Relaxed structures from a DFT study of an O vacancy holding one H in amorphous In-Ga-Zn oxide (In:Ga:Zn = 5:1:6)

They can include metastable forms and reference structures, such as a clean host or a free molecule. Learned potentials proposed many of the starting structures, and made any amorphous part.

A periodic cell (Ga6HIn30O89Zn36, charge +1), relaxed in r2SCAN:
162
Lattice="12.6607 0 0 0 12.6607 0 0 0 12.6607" pbc="T T T"
Zn 0.437 7.058 0.045
O 7.754 0.179 0.126
O 5.71 6.975 0.247
O 2.147 11.946 0.247
Zn 2.523 2.263 0.297
O 10.151 3.619 0.334
O 6.736 3.714 0.356
O 11.266 7.964 0.479
O 2.814 4.22 0.617
In 3.829 6.051 0.559
In 2.573 9.841 0.634
Zn 5.553 2.302 0.747
O 6.865 9.479 0.783
In 6.198 11.471 0.77
In 6.848 5.591 1.325
In 11.745 0.092 1.356
O 3.281 7.884 1.396
O 8.604 6.922 1.549
O 12.065 2.276 1.588
Zn 5.152 8.583 1.588
O 4.422 10.487 1.566
O 11.749 10.552 1.588
Zn 9.689 10.676 1.612
Zn 8.158 0.771 1.927
O 0.652 6.659 1.961
O 2.446 1.817 2.178
Ga 10.408 3.038 2.163
Zn 2.391 12.494 2.171
O 4.836 5.203 2.277
Zn 7.692 8.471 2.328
O 9.919 12.551 2.336
Zn 11.668 7.813 2.415
O 8.702 2.489 2.453
O 5.446 2.519 2.642
Zn 0.114 4.984 2.625
O 2.021 10.009 2.624
O 6.47 12.539 2.629
In 3.446 3.658 2.837
O 10.909 4.65 2.949
O 0.477 12.559 2.898
O 8.6 9.998 3.106
Zn 9.458 5.932 3.176
In 2.146 7.809 3.189
O 5.979 7.804 3.174
O 7.594 5.186 3.272
In 0.559 1.997 3.444
Zn 7.237 3.281 3.365
In 0.192 10.473 3.446
O 1.407 3.948 3.619
Zn 4.02 10.42 3.565
Zn 4.879 6.322 3.882
O 10.419 7.506 3.91
O 3.429 12.293 3.878
In 5.037 0.972 3.984
O 0.241 8.368 3.965
Zn 7.354 11.335 3.96
O 11.086 2.131 4.113
O 2.94 6.005 4.067
In 10.354 0.17 4.455
O 11.041 10.763 4.532
O 3.616 8.719 4.57
O 5.762 10.554 4.721
O 3.895 2.721 4.839
O 8.351 0.104 4.856
In 9.5 9.215 4.943
Zn 5.853 8.64 4.979
Zn 10.663 3.809 5.109
Zn 7.659 6.063 5.071
O 7.061 2.832 5.24
Ga 1.696 5.279 5.208
O 7.775 7.999 5.311
O 0.918 1.215 5.365
O 12.436 5.051 5.433
Zn 2.229 12.347 5.431
O 9.381 5.234 5.476
In 11.941 7.094 5.476
O 1.201 10.65 5.475
Zn 5.378 3.684 5.679
O 5.728 5.654 5.657
O 5.781 0.513 6.006
Ga 7.545 1.263 6.023
Zn 2.322 2.32 6.171
O 1.354 7.065 6.235
In 2.431 9.02 6.251
O 11.162 8.728 6.538
In 12.019 10.673 6.471
Zn 5.406 11.263 6.489
O 2.111 4.184 6.63
O 8.653 10.319 6.622
O 10.952 12.494 6.587
Zn 12.153 1.331 6.832
O 3.022 0.686 7.043
O 10.91 2.954 7.008
O 5.584 8.259 7.054
O 3.582 10.672 7.082
Zn 7.556 8.816 7.208
Ga 5.325 6.467 7.285
Zn 9.4 5.424 7.364
Zn 4.808 1.353 7.501
In 12.622 4.172 7.53
O 5.222 3.326 7.633
O 8.337 1.122 7.677
O 11.242 5.909 7.866
In 9.194 11.849 7.926
O 0.725 2.242 8.001
O 8.716 7.394 8.028
O 3.74 6.117 8.14
Zn 3.349 4.233 8.151
Zn 1.639 6.792 8.234
O 6.123 10.704 8.23
O 2.532 8.535 8.342
O 0.437 11.084 8.274
O 8.41 4.153 8.546
In 10.759 8.048 8.539
In 2.471 11.907 8.478
In 4.492 9.419 8.736
In 9.793 2.451 8.801
Ga 6.593 3.925 8.763
O 6.244 5.784 8.854
O 1.078 5.122 9.126
O 10.401 10.086 9.104
O 4.987 0.774 9.318
O 10.621 0.204 9.374
O 0.06 7.788 9.366
Ga 11.701 11.392 9.489
Zn 1.573 2.105 9.652
O 3.182 3.341 9.837
In 7.989 6.639 9.814
O 8.289 11.616 9.943
In 6.299 11.978 9.861
O 11.223 3.581 10.019
In 11.834 5.659 10.02
Zn 4.492 6.58 9.96
O 3.084 10.535 10.045
O 5.455 8.215 10.131
In 1.348 9.275 10.053
O 2.072 0.34 10.23
H 6.195 3.254 10.204
O 10.228 6.909 10.357
Zn 4.644 2.269 10.476
O 8.825 1.983 10.644
Zn 9.07 9.947 10.666
O 12.622 10.793 10.955
O 8.178 8.346 11.114
In 1.967 4.575 11.161
O 3.185 6.23 11.241
In 9.421 0.113 11.408
Zn 3.565 12.264 11.435
O 1.147 2.578 11.579
O 8.169 5.593 11.614
O 5.297 11.42 11.561
Zn 0.744 12.521 11.577
Zn 6.344 8.528 11.799
In 8.422 3.551 11.873
O 0.109 5.336 11.887
O 11.58 0.665 12.019
In 11.795 2.913 11.975
O 1.22 8.764 12.13
O 4.255 1.554 12.238
In 9.512 7.139 12.349
O 9.903 10.771 12.262
Zn 11.782 9.782 12.447

A periodic cell (Ga6HIn30O89Zn36, charge +1), relaxed in HSE06:
162
Lattice="12.6607 0 0 0 12.6607 0 0 0 12.6607" pbc="T T T"
Zn 0.44 7.083 0.041
O 7.789 0.121 0.132
O 2.157 11.936 0.248
Zn 2.499 2.294 0.312
O 10.165 3.563 0.323
O 5.71 6.941 0.269
O 6.761 3.724 0.37
O 11.253 7.972 0.462
In 3.824 6.038 0.585
In 2.587 9.841 0.644
O 2.782 4.237 0.668
Zn 5.531 2.349 0.761
O 6.856 9.457 0.768
In 6.205 11.446 0.769
In 11.739 0.089 1.371
In 6.839 5.582 1.357
O 3.28 7.87 1.408
O 8.604 6.904 1.533
O 12.062 2.248 1.604
Zn 5.154 8.563 1.594
O 4.429 10.464 1.565
O 11.746 10.558 1.583
Zn 9.687 10.684 1.607
Zn 8.162 0.757 1.922
O 0.638 6.669 1.96
O 2.435 1.818 2.19
Ga 10.415 3.025 2.155
Zn 2.384 12.496 2.177
O 4.825 5.185 2.299
Zn 7.692 8.459 2.317
Zn 11.665 7.817 2.396
O 9.925 12.544 2.351
O 8.715 2.472 2.455
Zn 0.131 4.973 2.597
O 2.014 10.016 2.615
O 6.462 12.53 2.615
O 5.446 2.511 2.657
In 3.43 3.649 2.854
O 10.921 4.631 2.933
O 0.474 12.555 2.896
O 8.598 9.987 3.102
Zn 9.473 5.917 3.18
In 2.139 7.82 3.183
O 5.978 7.794 3.188
O 7.605 5.177 3.27
Zn 7.258 3.267 3.376
In 0.192 10.483 3.439
In 0.554 1.985 3.452
O 1.394 3.936 3.631
Zn 4.023 10.421 3.566
Zn 4.848 6.327 3.892
O 10.427 7.51 3.902
O 0.242 8.387 3.939
O 3.439 12.298 3.883
In 5.032 0.976 3.986
Zn 7.347 11.336 3.95
O 11.097 2.108 4.139
O 2.905 6.019 4.062
In 10.341 0.163 4.464
O 11.04 10.763 4.528
O 3.596 8.72 4.567
O 5.762 10.556 4.728
O 3.899 2.73 4.839
O 8.346 0.102 4.859
In 9.508 9.219 4.932
Zn 5.88 8.65 4.982
Zn 10.674 3.807 5.104
Zn 7.648 6.056 5.064
O 7.066 2.832 5.25
Ga 1.682 5.283 5.208
O 7.801 7.996 5.3
O 0.931 1.211 5.363
O 12.429 5.085 5.44
In 11.967 7.129 5.435
Zn 2.24 12.34 5.444
O 9.37 5.217 5.457
O 1.184 10.647 5.469
Zn 5.386 3.689 5.692
O 5.719 5.672 5.666
O 5.772 0.532 6.002
Ga 7.542 1.26 6.024
Zn 2.322 2.323 6.166
O 1.348 7.088 6.223
In 2.423 9.031 6.242
O 11.179 8.724 6.528
In 12.011 10.675 6.46
Zn 5.379 11.278 6.484
O 2.1 4.191 6.627
O 8.672 10.31 6.632
O 10.95 12.488 6.582
Zn 12.146 1.342 6.819
O 10.904 2.97 7.024
O 3.02 0.7 7.074
O 5.62 8.276 7.061
O 3.542 10.692 7.055
Zn 7.607 8.771 7.192
Zn 9.434 5.405 7.339
Ga 5.337 6.491 7.296
Zn 4.811 1.364 7.521
In 12.625 4.177 7.528
O 5.222 3.352 7.645
O 8.36 1.117 7.663
O 11.253 5.882 7.902
In 9.192 11.846 7.927
O 0.706 2.256 8.002
O 8.765 7.368 8.022
O 3.757 6.135 8.146
Zn 3.332 4.264 8.158
Zn 1.612 6.815 8.225
O 6.054 10.761 8.246
O 2.541 8.549 8.324
O 0.415 11.104 8.255
In 10.796 8.032 8.53
In 2.436 11.905 8.472
O 8.405 4.165 8.55
In 4.476 9.445 8.726
In 9.772 2.463 8.801
Ga 6.584 3.961 8.769
O 6.272 5.823 8.854
O 1.071 5.128 9.122
O 10.397 10.049 9.102
O 5.066 0.849 9.339
O 0.085 7.809 9.348
O 10.605 0.161 9.387
Ga 11.688 11.353 9.481
Zn 1.573 2.114 9.649
O 3.161 3.358 9.838
In 8.073 6.576 9.789
O 8.267 11.595 9.928
In 6.286 11.993 9.877
O 11.205 3.563 10.033
In 11.828 5.628 10.028
Zn 4.48 6.604 9.965
O 3.066 10.556 10.013
In 1.371 9.27 10.058
O 2.065 0.348 10.223
H 6.202 3.334 10.232
O 5.358 8.269 10.168
O 10.267 6.92 10.363
Zn 4.639 2.317 10.485
Zn 9.049 9.92 10.646
O 8.839 1.971 10.652
O 12.623 10.763 10.938
O 8.17 8.298 11.081
In 1.952 4.585 11.165
O 3.221 6.176 11.269
In 9.412 0.082 11.386
Zn 3.56 12.319 11.449
O 1.13 2.605 11.581
O 8.236 5.557 11.582
O 5.289 11.488 11.581
Zn 0.753 12.475 11.569
Zn 6.348 8.47 11.79
In 8.433 3.531 11.883
O 0.123 5.374 11.87
O 11.59 0.627 12.032
In 11.775 2.842 11.951
O 1.276 8.764 12.118
O 4.235 1.612 12.246
O 9.892 10.748 12.241
In 9.509 7.132 12.339
Zn 11.749 9.793 12.437

A periodic cell (Ga6HIn30O89Zn36, net moment 1 μB), relaxed in r2SCAN:
162
Lattice="12.6607 0 0 0 12.6607 0 0 0 12.6607" pbc="T T T"
O 7.84 0.057 0.076
Zn 0.515 7.101 0.07
O 5.689 6.736 0.166
Zn 2.307 2.249 0.303
O 10.386 4.261 0.278
O 2.171 11.898 0.287
O 6.493 3.913 0.464
O 11.247 7.822 0.531
Zn 5.405 2.406 0.733
O 2.797 4.148 0.66
In 3.709 6.018 0.683
O 6.886 9.345 0.707
In 2.627 9.822 0.684
In 6.287 11.408 0.76
In 11.712 0.113 1.371
O 3.358 7.901 1.472
O 11.882 2.271 1.639
O 8.655 6.721 1.588
Zn 5.22 8.574 1.612
O 4.505 10.456 1.58
O 11.765 10.515 1.56
Zn 9.725 10.641 1.582
In 6.731 5.654 1.708
Zn 8.21 0.825 1.8
Ga 10.355 3.323 1.887
O 0.753 6.621 1.968
O 2.35 1.805 2.183
Zn 7.876 8.4 2.173
Zn 2.394 12.499 2.204
O 8.78 2.545 2.335
O 9.886 12.505 2.332
O 4.701 5.232 2.448
Zn 11.673 7.779 2.428
O 5.469 2.495 2.648
O 6.547 12.54 2.585
Zn 0.139 4.989 2.664
O 2.085 10.007 2.678
In 3.423 3.575 2.892
O 0.466 12.54 2.878
O 10.941 4.622 3.078
O 6.096 7.645 3.079
O 8.615 9.943 3.069
In 2.147 7.815 3.233
Zn 7.314 3.175 3.375
Zn 9.465 5.909 3.37
In 0.202 10.458 3.41
In 0.495 1.981 3.461
O 7.606 5.088 3.477
Zn 4.071 10.411 3.572
O 1.401 3.917 3.666
O 0.238 8.358 3.945
Zn 7.4 11.33 3.91
O 3.506 12.289 3.858
In 5.12 0.96 4.006
Zn 4.77 6.389 4.045
O 10.442 7.517 3.961
O 2.86 6.047 4.157
In 10.344 0.117 4.436
O 11.235 1.996 4.451
O 11.062 10.748 4.501
O 3.741 8.664 4.583
O 5.818 10.534 4.702
O 8.348 0.106 4.844
O 3.929 2.696 4.86
Zn 5.955 8.623 4.906
In 9.517 9.216 4.961
Zn 10.708 3.794 5.113
O 7.047 2.779 5.241
Zn 7.645 6.038 5.212
O 1.052 1.16 5.329
Ga 1.675 5.231 5.258
O 7.772 7.989 5.337
O 1.273 10.634 5.43
Zn 2.338 12.325 5.44
O 12.464 5.062 5.49
O 9.437 5.263 5.46
In 11.965 7.103 5.543
Zn 5.384 3.708 5.679
O 5.692 5.692 5.727
O 5.822 0.48 6.025
Ga 7.582 1.239 6.06
Zn 2.317 2.311 6.252
O 1.378 7.145 6.264
In 2.502 9.033 6.263
In 12.105 10.727 6.432
O 11.225 8.812 6.506
Zn 5.45 11.236 6.487
Zn 12.123 1.414 6.59
O 8.653 10.34 6.606
O 10.973 12.476 6.562
O 2.171 4.188 6.68
O 10.936 3 7.006
O 3.117 0.699 7.067
O 3.606 10.691 7.069
O 5.628 8.296 7.155
Zn 7.58 8.851 7.255
Zn 9.525 5.452 7.352
Ga 5.389 6.503 7.4
Zn 4.893 1.383 7.511
O 5.271 3.357 7.644
O 8.379 1.115 7.703
In 12.614 4.147 7.665
O 11.338 6.065 7.805
O 0.759 2.181 7.922
O 8.891 7.433 7.888
In 9.274 11.852 7.924
Zn 3.39 4.223 8.211
Zn 1.678 6.836 8.204
O 8.558 4.059 8.321
O 3.813 6.102 8.255
O 6.129 10.754 8.259
O 0.517 11.087 8.256
O 2.585 8.556 8.383
In 10.815 8.172 8.495
In 2.487 11.976 8.486
Ga 6.774 3.945 8.619
O 6.523 5.816 8.717
In 9.878 2.452 8.815
In 4.533 9.463 8.777
O 1.154 5.215 9.116
O 10.428 10.153 9.079
O 10.741 0.221 9.308
O 5.113 0.839 9.331
O 0.08 7.89 9.363
Ga 11.776 11.404 9.463
Zn 1.352 2.119 9.685
O 11.466 3.767 9.708
In 8.194 6.836 9.732
O 3.057 3.339 9.88
O 8.366 11.738 9.926
In 6.368 11.994 9.902
In 11.919 5.882 9.962
O 3.093 10.64 10.042
H 6.499 3.323 10.095
Zn 4.101 6.652 10.098
In 1.414 9.314 10.087
O 2.111 0.427 10.277
O 4.926 8.292 10.417
O 7.701 8.727 10.383
Zn 4.232 2.005 10.498
O 10.244 7.039 10.48
Zn 9.054 9.951 10.686
O 9.558 2.135 10.891
O 12.648 10.767 10.942
In 1.826 4.56 11.215
In 9.524 0.128 11.388
In 6.165 4.969 11.41
O 8.061 5.748 11.442
O 2.85 6.327 11.457
Zn 3.558 12.153 11.499
O 0.914 2.635 11.583
O 5.337 11.447 11.582
Zn 0.774 12.473 11.607
In 11.414 2.898 11.68
Zn 6.326 8.455 11.707
O 0.037 5.49 11.843
O 11.657 0.588 12.035
O 1.235 8.823 12.175
O 9.934 10.697 12.229
O 4.103 1.519 12.337
Zn 11.745 9.676 12.433
In 9.846 6.28 12.52

A periodic cell (Ga6HIn30O89Zn36, net moment 1 μB), relaxed in HSE06:
162
Lattice="12.6607 0 0 0 12.6607 0 0 0 12.6607" pbc="T T T"
O 7.866 0.026 0.072
Zn 0.513 7.114 0.081
O 5.684 6.732 0.198
Zn 2.297 2.266 0.297
O 10.421 4.246 0.259
O 2.178 11.887 0.28
O 6.48 3.936 0.498
O 11.239 7.815 0.519
Zn 5.404 2.412 0.734
O 2.793 4.149 0.702
In 3.708 6.006 0.705
O 6.877 9.344 0.71
In 2.636 9.821 0.696
In 6.289 11.397 0.757
In 11.707 0.12 1.378
O 3.343 7.883 1.492
O 8.654 6.709 1.586
Zn 5.212 8.557 1.617
O 4.508 10.438 1.577
O 11.764 10.526 1.553
Zn 9.728 10.656 1.581
O 11.887 2.259 1.675
In 6.707 5.669 1.743
Zn 8.219 0.804 1.795
Ga 10.359 3.311 1.868
O 0.733 6.621 1.978
O 2.34 1.794 2.176
Zn 7.871 8.395 2.165
Zn 2.396 12.491 2.203
O 8.782 2.539 2.304
O 9.899 12.507 2.348
Zn 11.665 7.775 2.417
O 4.673 5.225 2.483
O 5.462 2.469 2.645
Zn 0.133 4.963 2.612
O 6.545 12.527 2.572
O 2.082 10.022 2.673
In 3.434 3.533 2.872
O 0.464 12.536 2.867
O 10.939 4.604 3.063
O 6.087 7.634 3.091
O 8.622 9.933 3.068
In 2.135 7.829 3.24
Zn 7.328 3.167 3.363
Zn 9.474 5.897 3.381
In 0.2 10.473 3.399
In 0.497 1.953 3.469
O 7.605 5.08 3.472
O 1.396 3.893 3.64
Zn 4.074 10.411 3.574
O 0.232 8.389 3.908
Zn 7.397 11.327 3.903
O 3.521 12.294 3.863
In 5.12 0.964 4.021
O 10.453 7.513 3.965
Zn 4.717 6.396 4.066
O 2.802 6.086 4.203
In 10.339 0.107 4.448
O 11.25 1.97 4.484
O 11.062 10.748 4.495
O 3.729 8.667 4.587
O 5.821 10.534 4.712
O 8.35 0.102 4.84
O 3.927 2.702 4.849
Zn 5.972 8.629 4.904
In 9.526 9.214 4.955
Zn 10.714 3.795 5.108
O 7.032 2.755 5.221
Ga 1.653 5.111 5.182
Zn 7.628 6.032 5.202
O 1.066 1.155 5.329
O 7.791 7.986 5.327
O 1.258 10.645 5.422
Zn 2.349 12.319 5.446
O 12.468 5.104 5.482
O 9.411 5.236 5.452
In 12.016 7.151 5.503
Zn 5.385 3.708 5.681
O 5.68 5.71 5.731
O 5.818 0.486 6.03
Ga 7.582 1.231 6.053
Zn 2.301 2.289 6.298
O 1.332 7.28 6.3
In 2.495 9.054 6.271
In 12.102 10.716 6.418
O 11.213 8.812 6.494
Zn 5.431 11.238 6.492
Zn 12.111 1.419 6.581
O 8.662 10.335 6.614
O 10.98 12.46 6.562
O 2.154 4.182 6.667
O 10.937 3.02 7.014
O 3.121 0.695 7.114
O 3.572 10.699 7.055
O 5.656 8.317 7.171
Zn 7.623 8.81 7.236
Zn 9.547 5.441 7.337
Ga 5.394 6.527 7.401
Zn 4.901 1.385 7.537
O 5.268 3.378 7.642
O 8.415 1.111 7.675
In 12.609 4.156 7.677
O 11.349 6.049 7.828
O 0.745 2.197 7.916
O 8.917 7.409 7.899
In 9.284 11.847 7.925
Zn 3.371 4.263 8.205
Zn 1.637 6.871 8.193
O 0.5 11.068 8.24
O 8.542 4.064 8.32
O 3.823 6.125 8.251
O 6.054 10.817 8.293
O 2.607 8.565 8.422
In 10.838 8.147 8.476
In 2.45 11.951 8.485
Ga 6.757 3.976 8.619
O 6.531 5.841 8.711
In 9.856 2.474 8.799
In 4.529 9.481 8.794
O 1.156 5.224 9.106
O 10.42 10.106 9.077
O 10.742 0.162 9.32
O 5.234 0.949 9.363
O 0.081 7.895 9.377
Ga 11.769 11.344 9.457
Zn 1.379 2.116 9.675
O 11.457 3.772 9.703
In 8.215 6.82 9.734
O 3.05 3.348 9.866
O 8.355 11.732 9.91
In 6.368 12.027 9.923
In 11.925 5.879 9.97
O 3.088 10.659 10.037
H 6.495 3.357 10.107
Zn 4.095 6.694 10.088
In 1.438 9.298 10.107
O 2.076 0.411 10.261
O 4.91 8.329 10.44
O 7.713 8.69 10.394
Zn 4.304 2.095 10.5
O 10.25 7.008 10.492
Zn 9.046 9.945 10.661
O 9.577 2.106 10.856
O 12.647 10.729 10.938
In 1.827 4.565 11.199
In 9.534 0.106 11.365
In 6.185 4.975 11.443
O 8.071 5.74 11.441
O 2.902 6.274 11.467
Zn 3.547 12.195 11.491
O 0.906 2.659 11.572
In 11.412 2.883 11.642
O 5.335 11.51 11.597
Zn 0.763 12.435 11.601
Zn 6.336 8.437 11.708
O 0.069 5.51 11.828
O 11.658 0.583 12.05
O 1.292 8.809 12.171
O 9.925 10.692 12.215
O 4.096 1.561 12.316
Zn 11.712 9.675 12.43
In 9.841 6.264 12.522

A periodic cell (Ga6HIn30O89Zn36, charge -1), relaxed in r2SCAN:
162
Lattice="12.6607 0 0 0 12.6607 0 0 0 12.6607" pbc="T T T"
Zn 0.532 7.014 0.011
O 7.782 0.214 0.149
Zn 2.558 2.331 0.208
O 10.085 3.673 0.201
O 2.228 11.997 0.243
O 5.73 7.133 0.332
In 3.859 6.112 0.369
O 6.954 3.651 0.531
O 2.805 4.292 0.525
O 11.273 7.945 0.482
Zn 5.573 2.379 0.65
In 2.617 9.896 0.635
O 6.931 9.556 0.81
In 6.223 11.519 0.8
In 6.864 5.633 1.248
In 11.744 0.121 1.353
O 3.285 7.907 1.362
O 8.622 6.938 1.545
O 11.99 2.323 1.591
Zn 5.153 8.612 1.638
O 4.465 10.506 1.597
O 11.762 10.564 1.596
Zn 9.709 10.665 1.617
Zn 8.195 0.802 1.945
O 0.658 6.647 1.948
Ga 10.339 3.151 1.991
O 2.401 1.882 2.09
O 4.828 5.238 2.161
Zn 2.434 12.572 2.165
Zn 7.698 8.481 2.327
O 9.932 12.537 2.344
Zn 11.681 7.79 2.414
O 5.376 2.53 2.546
O 8.798 2.457 2.618
Zn 0.087 4.987 2.624
O 2.051 10.025 2.628
O 6.513 12.57 2.668
In 3.441 3.69 2.767
O 10.874 4.659 2.926
O 0.504 12.58 2.864
O 8.633 9.981 3.128
Zn 7.183 3.304 3.204
Zn 9.427 5.948 3.193
In 2.163 7.801 3.154
O 5.998 7.811 3.199
O 7.561 5.205 3.253
In 0.55 2.015 3.436
In 0.22 10.48 3.433
O 1.405 3.963 3.589
Zn 4.031 10.452 3.589
Zn 4.912 6.281 3.815
O 10.439 7.477 3.939
O 3.491 12.347 3.857
In 5.117 1.055 4.032
O 2.964 5.993 4.037
O 0.26 8.359 3.963
Zn 7.357 11.305 3.967
O 11.199 2.071 4.285
In 10.366 0.16 4.46
O 11.072 10.753 4.532
O 3.618 8.722 4.555
O 5.778 10.52 4.747
O 3.869 2.735 4.797
O 8.374 0.038 4.883
O 6.847 2.583 5.009
Zn 5.834 8.6 5.005
In 9.517 9.199 4.968
Zn 10.632 3.776 5.106
Zn 7.641 6.049 5.089
Ga 1.717 5.255 5.181
O 1.002 1.204 5.329
O 7.785 7.985 5.335
O 12.449 5.035 5.417
Zn 2.294 12.348 5.422
O 9.313 5.153 5.522
In 11.964 7.078 5.519
O 1.245 10.652 5.459
O 5.7 5.633 5.629
Zn 5.363 3.674 5.677
Ga 7.522 1.195 6.014
O 5.781 0.423 6.097
Zn 2.353 2.308 6.207
O 1.391 7.035 6.227
In 2.442 8.998 6.242
O 11.183 8.735 6.547
In 12.062 10.673 6.462
Zn 5.426 11.192 6.541
O 2.15 4.198 6.627
O 8.661 10.316 6.629
O 10.988 12.481 6.592
Zn 12.192 1.352 6.726
O 10.941 2.945 7
O 3.035 0.632 7.065
O 5.553 8.191 7.05
O 3.619 10.597 7.119
Zn 7.529 8.835 7.225
Ga 5.349 6.386 7.321
Zn 9.349 5.382 7.438
In 12.623 4.159 7.533
O 8.364 1.1 7.639
Zn 4.808 1.323 7.568
O 5.226 3.271 7.59
O 11.22 5.948 7.809
In 9.239 11.843 7.924
O 0.773 2.232 7.956
Zn 3.443 4.171 8.126
O 8.68 7.447 8.074
Zn 1.756 6.714 8.227
O 3.798 6.073 8.28
O 2.507 8.49 8.328
O 6.143 10.565 8.289
O 0.472 11.078 8.252
In 10.716 8.048 8.549
In 2.522 11.823 8.51
O 8.452 4.043 8.567
O 6.398 5.673 8.686
In 9.835 2.417 8.772
In 4.5 9.26 8.777
Ga 6.606 3.784 8.977
O 1.048 5.13 9.099
O 10.42 10.103 9.101
O 10.655 0.19 9.371
O 4.919 0.708 9.394
O 12.657 7.79 9.433
Ga 11.755 11.387 9.477
Zn 1.651 2.081 9.613
O 3.198 3.336 9.836
In 7.776 6.783 9.835
O 11.276 3.594 9.936
O 8.296 11.643 9.943
In 6.292 11.936 9.858
In 11.823 5.696 10.001
O 5.556 8.021 10.139
In 1.386 9.161 10.127
O 3.119 10.41 10.068
O 2.09 0.3 10.217
Zn 4.489 6.338 10.205
O 10.156 6.857 10.341
Zn 4.933 2.489 10.392
O 8.928 1.972 10.645
Zn 9.122 9.991 10.672
O 0 10.796 10.945
In 1.963 4.623 11.106
O 8.202 8.424 11.149
O 2.717 6.58 11.246
H 4.933 5.193 11.295
In 9.454 0.121 11.423
Zn 3.662 12.458 11.411
O 1.148 2.59 11.523
O 8.036 5.68 11.636
O 5.306 11.418 11.593
Zn 0.783 12.511 11.59
In 8.339 3.621 11.668
Zn 6.368 8.608 11.832
In 11.798 2.962 11.908
O 0.042 5.287 11.882
O 11.62 0.685 12.019
O 4.299 1.663 12.125
O 1.146 8.846 12.235
In 9.524 7.14 12.326
O 9.945 10.802 12.271
Zn 11.857 9.763 12.472

A periodic cell (Ga6HIn30O89Zn36, charge -1), relaxed in HSE06:
162
Lattice="12.6607 0 0 0 12.6607 0 0 0 12.6607" pbc="T T T"
O 7.83 0.141 0.146
O 10.079 3.501 0.232
O 2.225 12.004 0.238
Zn 2.541 2.302 0.265
O 5.752 7.032 0.335
In 3.875 6.055 0.415
O 11.241 7.966 0.447
O 6.906 3.666 0.522
O 2.812 4.25 0.607
In 2.643 9.908 0.629
Zn 5.534 2.39 0.721
O 6.912 9.493 0.748
In 6.243 11.468 0.774
In 6.87 5.6 1.322
In 11.748 0.118 1.36
O 3.306 7.893 1.353
O 8.616 6.915 1.542
O 12.028 2.294 1.628
Zn 5.173 8.573 1.602
O 4.482 10.477 1.585
O 11.769 10.583 1.568
Zn 9.719 10.67 1.58
Zn 8.195 0.778 1.93
O 0.693 6.643 1.883
Ga 10.367 3.094 2.035
O 2.43 1.853 2.152
O 4.824 5.216 2.228
Zn 2.413 12.536 2.179
Zn 11.709 7.766 2.323
Zn 7.699 8.473 2.303
O 9.945 12.531 2.35
Zn 0.137 4.959 2.517
O 8.798 2.427 2.621
O 5.415 2.52 2.617
O 2.054 10.046 2.604
O 6.494 12.552 2.634
In 3.438 3.68 2.812
O 10.914 4.645 2.884
O 0.493 12.571 2.873
In 2.179 7.809 3.123
O 8.624 9.985 3.099
Zn 9.466 5.932 3.2
O 5.995 7.811 3.205
Zn 7.229 3.281 3.295
O 7.591 5.188 3.272
In 0.214 10.479 3.406
In 0.563 1.996 3.456
O 1.394 3.955 3.597
Zn 4.049 10.436 3.575
Zn 4.874 6.31 3.856
O 10.467 7.502 3.888
O 0.278 8.363 3.878
Zn 7.352 11.321 3.948
O 3.485 12.324 3.876
In 5.071 1.032 4.028
O 2.926 6.012 4.043
O 11.201 2.058 4.293
In 10.347 0.156 4.456
O 3.607 8.718 4.546
O 11.064 10.752 4.513
O 3.89 2.751 4.817
O 5.783 10.535 4.753
O 8.359 0.06 4.882
In 9.528 9.207 4.926
Zn 5.876 8.624 5.01
O 6.955 2.719 5.139
Zn 10.678 3.789 5.091
Zn 7.63 6.04 5.086
Ga 1.694 5.268 5.184
O 1.002 1.197 5.344
O 7.822 7.983 5.304
O 12.437 5.076 5.425
In 12.004 7.128 5.409
O 1.206 10.641 5.434
Zn 2.293 12.329 5.448
O 9.351 5.178 5.457
Zn 5.376 3.7 5.718
O 5.697 5.684 5.682
Ga 7.529 1.231 6.018
O 5.77 0.493 6.059
Zn 2.345 2.322 6.201
O 1.37 7.069 6.213
In 2.427 9.017 6.218
In 12.039 10.68 6.439
O 11.216 8.721 6.511
Zn 5.39 11.246 6.521
O 2.128 4.212 6.626
O 8.687 10.296 6.636
O 10.97 12.481 6.573
Zn 12.156 1.371 6.728
O 10.912 2.984 7.022
O 3.553 10.662 7.039
O 3.041 0.676 7.085
O 5.623 8.239 7.085
Zn 7.62 8.75 7.198
Zn 9.444 5.371 7.35
Ga 5.353 6.447 7.38
In 12.634 4.178 7.533
O 8.379 1.113 7.637
Zn 4.815 1.375 7.585
O 5.2 3.344 7.634
O 11.269 5.895 7.883
In 9.219 11.844 7.922
O 0.735 2.252 7.957
O 8.796 7.377 8.013
Zn 3.4 4.239 8.157
Zn 1.668 6.785 8.244
O 0.435 11.097 8.224
O 3.778 6.128 8.297
O 2.506 8.544 8.291
O 6.035 10.693 8.294
In 10.81 8.021 8.518
In 2.47 11.861 8.477
O 8.447 4.187 8.624
In 9.776 2.475 8.781
O 6.365 5.782 8.802
In 4.463 9.352 8.756
Ga 6.562 3.87 9.024
O 1.059 5.124 9.121
O 10.42 10.039 9.093
O 10.622 0.14 9.371
O 4.979 0.805 9.409
O 0.077 7.793 9.403
Ga 11.718 11.345 9.46
Zn 1.633 2.096 9.607
In 8.098 6.515 9.767
O 3.167 3.352 9.85
O 8.27 11.593 9.919
In 6.283 11.991 9.877
O 11.233 3.555 9.974
In 11.837 5.631 10.037
O 3.072 10.5 10.009
In 1.387 9.236 10.102
O 2.074 0.325 10.196
Zn 4.428 6.419 10.219
O 10.246 6.882 10.349
O 5.195 8.176 10.274
Zn 4.91 2.532 10.432
O 8.864 1.927 10.614
Zn 9.073 9.918 10.641
O 12.648 10.797 10.919
O 8.165 8.295 11.032
In 1.953 4.562 11.151
H 4.754 5.205 11.285
In 9.455 0.073 11.381
O 2.545 6.527 11.449
Zn 3.641 12.504 11.407
O 1.143 2.552 11.559
O 8.196 5.582 11.631
O 5.295 11.508 11.601
Zn 0.779 12.501 11.57
In 8.34 3.527 11.738
Zn 6.362 8.481 11.767
In 11.8 2.928 11.919
O 0.017 5.201 11.909
O 11.607 0.66 12.033
O 4.288 1.698 12.158
O 1.19 8.901 12.204
O 9.924 10.748 12.222
In 9.516 7.151 12.332
Zn 11.863 9.742 12.451
Zn 0.8 6.968 12.59
